Relaxed structures: Fm-3m HfB12(100) on I4/mmm TiGa3(112)

1 cell of HfB12(100) on 1 of TiGa3(112), with [01-1] along [11-1]; the film is strained by +1.9% and −2.1% in the plane and +0.2% along its normal. The learned potential PET-MAD placed the film on the substrate, for up to three pairs of terminations. DFT then relaxed up to 6 Å on each side of the interface, with the rest of the substrate held and the rest of the film rigid, and the same atoms of each slab alone.

The interface (36 B, 18 Ga, 3 Hf and 6 Ti atoms), relaxed in r2SCAN+rVV10:
63
Lattice="5.0985 0 0 0 5.3044 0 0 0 38.4" pbc="T T F"
Ga 2.996 5.298 7.59
Ga 0.688 1.393 7.72
Ga 0.685 3.911 7.723
Ti 3.322 2.646 7.886
Ti 4.629 5.303 9.911
Ga 2.115 1.322 9.993
Ga 4.713 2.65 10.044
Ga 2.117 3.979 9.995
Ga 0.96 0 12.253
Ga 3.509 1.326 12.253
Ti 0.96 2.652 12.253
Ga 3.509 3.978 12.253
Ti 2.353 0.002 14.49
Ga 4.897 1.322 14.508
Ga 2.388 2.659 14.529
Ga 4.904 3.986 14.535
Ga 1.172 1.339 16.724
Ga 3.68 0.043 16.772
Ga 1.195 3.975 16.767
Ti 3.77 2.705 16.884
Ga 2.624 1.315 18.95
Ti 0.026 5.226 18.985
Ga 2.576 4.02 19.181
Ga 0.05 2.504 19.287
B 3.882 0.618 20.697
B 0.907 3.861 20.725
B 4.318 4.208 21.075
B 0.39 0.148 21.201
B 3.01 1.502 21.866
B 1.684 2.885 21.896
B 3.373 3.204 22.088
B 1.336 1.164 22.185
B 2.448 0.408 23.317
B 4.074 2.149 23.311
B 0.631 2.264 23.325
B 2.371 3.983 23.307
Hf 4.917 4.831 23.579
B 1.508 1.308 24.561
B 3.262 1.288 24.581
B 1.482 3.121 24.561
B 3.228 3.073 24.597
B 0.7 0.447 25.787
B 4.056 0.443 25.785
B 0.702 3.958 25.787
B 4.055 3.958 25.786
B 4.952 1.378 27.024
Hf 2.381 2.197 27.026
B 3.187 4.809 27.033
B 4.934 3.083 27.065
B 1.542 4.831 27.05
B 4.031 0.483 28.216
B 0.7 0.488 28.281
B 4.027 3.972 28.343
B 0.693 3.982 28.356
B 3.198 1.37 29.381
B 1.471 1.33 29.568
B 3.281 3.144 29.669
B 1.391 3.212 29.724
Hf 4.899 5.003 30.338
B 2.419 4.329 30.569
B 0.448 2.093 30.683
B 2.58 0.678 30.853
B 3.894 1.896 30.88

The slab of I4/mmm TiGa3(112) alone (18 Ga and 6 Ti atoms), relaxed in r2SCAN+rVV10:
24
Lattice="5.0985 0 0 0 5.3044 0 0 0 25.6" pbc="T T F"
Ga 2.996 5.298 6.995
Ga 0.688 1.393 7.124
Ga 0.685 3.911 7.127
Ti 3.322 2.646 7.29
Ti 4.629 5.303 9.315
Ga 2.115 1.322 9.397
Ga 4.713 2.65 9.448
Ga 2.117 3.979 9.399
Ga 0.96 0 11.657
Ga 3.509 1.326 11.657
Ti 0.96 2.652 11.657
Ga 3.509 3.978 11.657
Ti 2.345 0 13.897
Ga 4.901 1.32 13.925
Ga 2.373 2.652 13.942
Ga 4.902 3.985 13.925
Ga 3.656 0.001 16.157
Ga 1.175 1.331 16.192
Ga 1.175 3.976 16.194
Ti 3.759 2.653 16.297
Ti 0.011 0.003 18.308
Ga 2.592 1.267 18.499
Ga 2.595 4.043 18.501
Ga 0.236 2.656 18.675

The strained slab of Fm-3m HfB12(100) alone (36 B and 3 Hf atoms), relaxed in r2SCAN+rVV10:
39
Lattice="5.0985 0 0 0 5.3044 0 0 0 23.04" pbc="T T F"
B 0.49 0.148 6.648
B 4.017 0.568 6.633
B 0.849 3.882 6.644
B 4.379 4.305 6.637
B 3.091 1.575 7.464
B 1.78 2.878 7.471
B 1.423 1.186 7.649
B 3.449 3.261 7.638
B 2.47 0.439 8.859
B 0.712 2.245 8.864
B 4.155 2.197 8.861
B 2.431 4.018 8.86
Hf 4.994 4.871 9.172
B 3.334 1.31 10.118
B 1.54 3.148 10.105
B 1.59 1.349 10.155
B 3.29 3.099 10.157
B 0.762 0.472 11.334
B 4.118 0.468 11.332
B 0.763 3.983 11.334
B 4.116 3.982 11.333
B 5.014 1.403 12.571
Hf 2.443 2.222 12.572
B 4.995 3.108 12.612
B 3.249 4.834 12.58
B 1.603 4.856 12.597
B 0.762 0.513 13.828
B 4.093 0.507 13.763
B 0.754 4.007 13.902
B 4.088 3.997 13.89
B 3.26 1.395 14.928
B 1.533 1.355 15.115
B 3.343 3.169 15.216
B 1.452 3.237 15.271
Hf 4.96 5.028 15.885
B 2.481 4.353 16.115
B 0.51 2.118 16.23
B 2.642 0.703 16.4
B 3.955 1.921 16.427

The interface (36 B, 18 Ga, 3 Hf and 6 Ti atoms), relaxed in r2SCAN+rVV10:
63
Lattice="5.0985 0 0 0 5.3044 0 0 0 38.4" pbc="T T F"
Ga 2.996 5.298 7.557
Ga 0.688 1.393 7.686
Ga 0.685 3.911 7.689
Ti 3.322 2.646 7.852
Ti 4.629 5.303 9.878
Ga 2.115 1.322 9.96
Ga 4.713 2.65 10.01
Ga 2.117 3.979 9.962
Ga 0.96 0 12.22
Ga 3.509 1.326 12.22
Ti 0.96 2.652 12.22
Ga 3.509 3.978 12.22
Ti 2.369 0.003 14.469
Ga 4.909 1.338 14.466
Ga 2.382 2.655 14.479
Ga 4.905 3.993 14.474
Ga 3.813 0.009 16.731
Ga 1.205 1.308 16.703
Ga 1.192 3.931 16.716
Ti 3.763 2.647 16.776
Ga 2.652 4.085 18.768
Ga 2.555 1.398 18.998
Ti 0.084 0.006 19.104
Ga 5.023 2.663 19.282
B 3.944 1.388 21.068
B 0.236 3.745 21.134
B 2.199 1.625 21.186
B 0.131 0.104 21.319
Hf 2.862 4.503 21.498
B 1.288 2.748 22.189
B 4.524 2.698 22.285
B 1.251 0.884 22.448
B 4.602 0.954 22.607
B 1.993 3.494 23.581
B 3.741 3.494 23.602
B 2.009 0.002 23.684
B 3.771 0.018 23.747
B 2.845 2.61 24.892
B 1.157 4.323 24.901
B 4.603 4.314 24.917
B 2.843 0.892 24.954
Hf 0.311 1.693 25.038
B 1.994 3.47 26.19
B 3.739 3.467 26.188
B 1.993 5.262 26.189
B 3.737 5.261 26.187
B 1.199 0.807 27.393
B 4.552 0.826 27.39
B 1.181 2.599 27.39
B 4.534 2.616 27.391
Hf 2.865 4.365 28.402
B 2.037 1.67 28.659
B 3.695 1.755 28.66
B 0.281 3.502 28.66
B 0.351 5.226 28.658
B 4.397 0.668 29.858
B 1.333 2.755 29.856
B 0.963 1.07 30.07
B 4.767 2.357 30.072
B 2.264 3.799 30.823
B 3.466 4.93 30.819
B 1.895 0.077 30.907
B 3.829 3.346 30.91

The strained slab of Fm-3m HfB12(100) alone (36 B and 3 Hf atoms), relaxed in r2SCAN+rVV10:
39
Lattice="5.0985 0 0 0 5.3044 0 0 0 23.04" pbc="T T F"
B 0.163 0.214 6.636
B 3.947 1.47 6.609
B 2.294 1.649 6.814
B 0.307 3.834 6.865
Hf 2.957 4.535 7.074
B 1.338 2.774 7.739
B 4.567 2.702 7.806
B 1.262 0.885 7.904
B 4.655 0.955 8.101
B 2.038 3.517 9.114
B 3.792 3.514 9.124
B 2.041 0.016 9.167
B 3.806 0.03 9.234
B 2.885 2.628 10.41
B 4.637 4.344 10.438
B 1.194 4.362 10.416
B 2.869 0.907 10.451
Hf 0.336 1.726 10.607
B 2.029 3.496 11.713
B 3.773 3.494 11.711
B 2.028 5.288 11.712
B 3.771 5.287 11.711
B 1.233 0.834 12.916
B 4.586 0.853 12.913
B 1.215 2.626 12.914
B 4.569 2.643 12.915
Hf 2.9 4.391 13.926
B 2.071 1.697 14.182
B 3.729 1.782 14.183
B 0.315 3.529 14.184
B 0.386 5.252 14.181
B 4.431 0.695 15.381
B 1.367 2.781 15.38
B 0.997 1.096 15.593
B 4.802 2.384 15.595
B 2.299 3.825 16.346
B 3.5 4.956 16.343
B 1.929 0.103 16.43
B 3.864 3.372 16.433
